Relaxed crystal structures

Li5MnN2 (Pmmm), relaxed in r2SCAN:
{"group": "Pmmm", "cell": {"a": 3.661, "b": 6.401, "c": 3.799}, "sites": [["Li", "2m", 0, 0.3417, 0], ["Li", "2o", 0.5, 0.1735, 0], ["Li", "1h", 0.5, 0.5, 0.5], ["Mn", "1c", 0, 0, 0.5], ["N", "1a", 0, 0, 0], ["N", "1f", 0.5, 0.5, 0]]}

SrMn2N4 (I422), relaxed in r2SCAN:
{"group": "I422", "cell": {"a": 6.5, "c": 4.811}, "sites": [["Sr", "2a", 0, 0, 0], ["Mn", "4c", 0, 0.5, 0], ["N", "8j", 0.1393, 0.6393, 0.25]]}

Li14MnN5 (Cmmm), relaxed in r2SCAN:
{"group": "Cmmm", "cell": {"a": 18.205, "b": 6.31, "c": 3.824}, "sites": [["Li", "4i", 0, 0.338, 0], ["Li", "8p", 0.2012, 0.3359, 0], ["Li", "8p", 0.3967, 0.3285, 0], ["Li", "4h", 0.1973, 0, 0.5], ["Li", "4h", 0.402, 0, 0.5], ["Mn", "2d", 0, 0, 0.5], ["N", "2a", 0, 0, 0], ["N", "4g", 0.2005, 0, 0], ["N", "4g", 0.3994, 0, 0]]}

Li14MnN5 (Cmmm), relaxed in PBE0:
{"group": "Cmmm", "cell": {"a": 18.148, "b": 6.289, "c": 3.828}, "sites": [["Li", "4i", 0, 0.3385, 0], ["Li", "8p", 0.2013, 0.3358, 0], ["Li", "8p", 0.3965, 0.3283, 0], ["Li", "4h", 0.1978, 0, 0.5], ["Li", "4h", 0.4016, 0, 0.5], ["Mn", "2d", 0, 0, 0.5], ["N", "2a", 0, 0, 0], ["N", "4g", 0.2005, 0, 0], ["N", "4g", 0.3994, 0, 0]]}

Li17MnN6 (Pmmm), relaxed in r2SCAN:
{"group": "Pmmm", "cell": {"a": 10.907, "b": 6.3, "c": 3.829}, "sites": [["Li", "2m", 0, 0.3378, 0], ["Li", "4y", 0.336, 0.335, 0], ["Li", "4y", 0.1724, 0.1715, 0], ["Li", "2o", 0.5, 0.1648, 0], ["Li", "2j", 0.33, 0, 0.5], ["Li", "2l", 0.1635, 0.5, 0.5], ["Li", "1h", 0.5, 0.5, 0.5], ["Mn", "1c", 0, 0, 0.5], ["N", "1a", 0, 0, 0], ["N", "2i", 0.3347, 0, 0], ["N", "2k", 0.168, 0.5, 0], ["N", "1f", 0.5, 0.5, 0]]}

Li5Mn3N3 (P-62m), relaxed in r2SCAN:
{"group": "P-62m", "cell": {"a": 6.28, "c": 3.759}, "sites": [["Li", "2c", "1/3", "2/3", 0], ["Li", "3f", 0.737, 0, 0], ["Mn", "3g", 0.377, 0, 0.5], ["N", "3f", 0.3679, 0, 0]]}

LiMnN (P4/mmm), relaxed in r2SCAN:
{"group": "P4/mmm", "cell": {"a": 3.023, "c": 3.645}, "sites": [["Li", "1a", 0, 0, 0], ["Mn", "1d", 0.5, 0.5, 0.5], ["N", "1c", 0.5, 0.5, 0]]}

Li3Mn2N2 (Pmma), relaxed in r2SCAN:
{"group": "Pmma", "cell": {"a": 7.09, "b": 3.749, "c": 6.379}, "sites": [["Li", "2e", 0.25, 0, 0.1266], ["Li", "4i", 0.0454, 0, 0.6843], ["Mn", "2b", 0, 0.5, 0], ["Mn", "2f", 0.25, 0.5, 0.4411], ["N", "2a", 0, 0, 0], ["N", "2e", 0.25, 0, 0.4565]]}

Li17MnN6 (Immm), relaxed in r2SCAN:
{"group": "Immm", "cell": {"a": 10.916, "b": 6.288, "c": 7.711}, "sites": [["Mn", "2a", 0, 0, 0], ["Li", "2c", 0.5, 0.5, 0], ["Li", "4e", 0.329, 0, 0], ["Li", "4f", 0.1621, 0.5, 0], ["Li", "8l", 0, 0.3363, 0.2501], ["Li", "16o", 0.3315, 0.3314, 0.2594], ["N", "4i", 0, 0, 0.247], ["N", "8m", 0.3336, 0, 0.2486]]}

Li17MnN6 (Pmm2), relaxed in r2SCAN:
{"group": "Pmm2", "cell": {"a": 10.914, "b": 3.892, "c": 6.299}, "sites": [["Mn", "1a", 0, 0, 0.347], ["N", "1a", 0, 0, 0.0127], ["N", "2e", 0.1685, 0, 0.5041], ["N", "2e", 0.3354, 0, -0.0007], ["N", "1c", 0.5, 0, 0.4999], ["Li", "1a", 0, 0, 0.7037], ["Li", "2e", 0.3366, 0, 0.3369], ["Li", "2e", 0.3345, 0, 0.6652], ["Li", "2e", 0.1769, 0, 0.1615], ["Li", "2e", 0.1719, 0, 0.8333], ["Li", "1c", 0.5, 0, 0.1642], ["Li", "1c", 0.5, 0, 0.8321], ["Li", "1b", 0, 0.5, 0.0362], ["Li", "2f", 0.336, 0.5, -0.0018], ["Li", "2f", 0.1549, 0.5, 0.495], ["Li", "1d", 0.5, 0.5, 0.5]]}

Li14MnN5 (Cmcm), relaxed in r2SCAN:
{"group": "Cmcm", "cell": {"a": 6.302, "b": 18.198, "c": 7.712}, "sites": [["Mn", "4c", 0, 0.4015, 0.25], ["Li", "4c", 0, -0.0032, 0.25], ["Li", "4c", 0, 0.2022, 0.25], ["Li", "4c", 0, 0.5954, 0.25], ["Li", "4c", 0, 0.8016, 0.25], ["Li", "8e", 0.3284, 0, 0], ["Li", "16h", 0.3322, 0.2011, -0.0073], ["Li", "16h", 0.3368, 0.3995, 0.0025], ["N", "4a", 0, 0, 0], ["N", "8f", 0, 0.1999, 0.0009], ["N", "8f", 0, 0.3993, 0.0035]]}
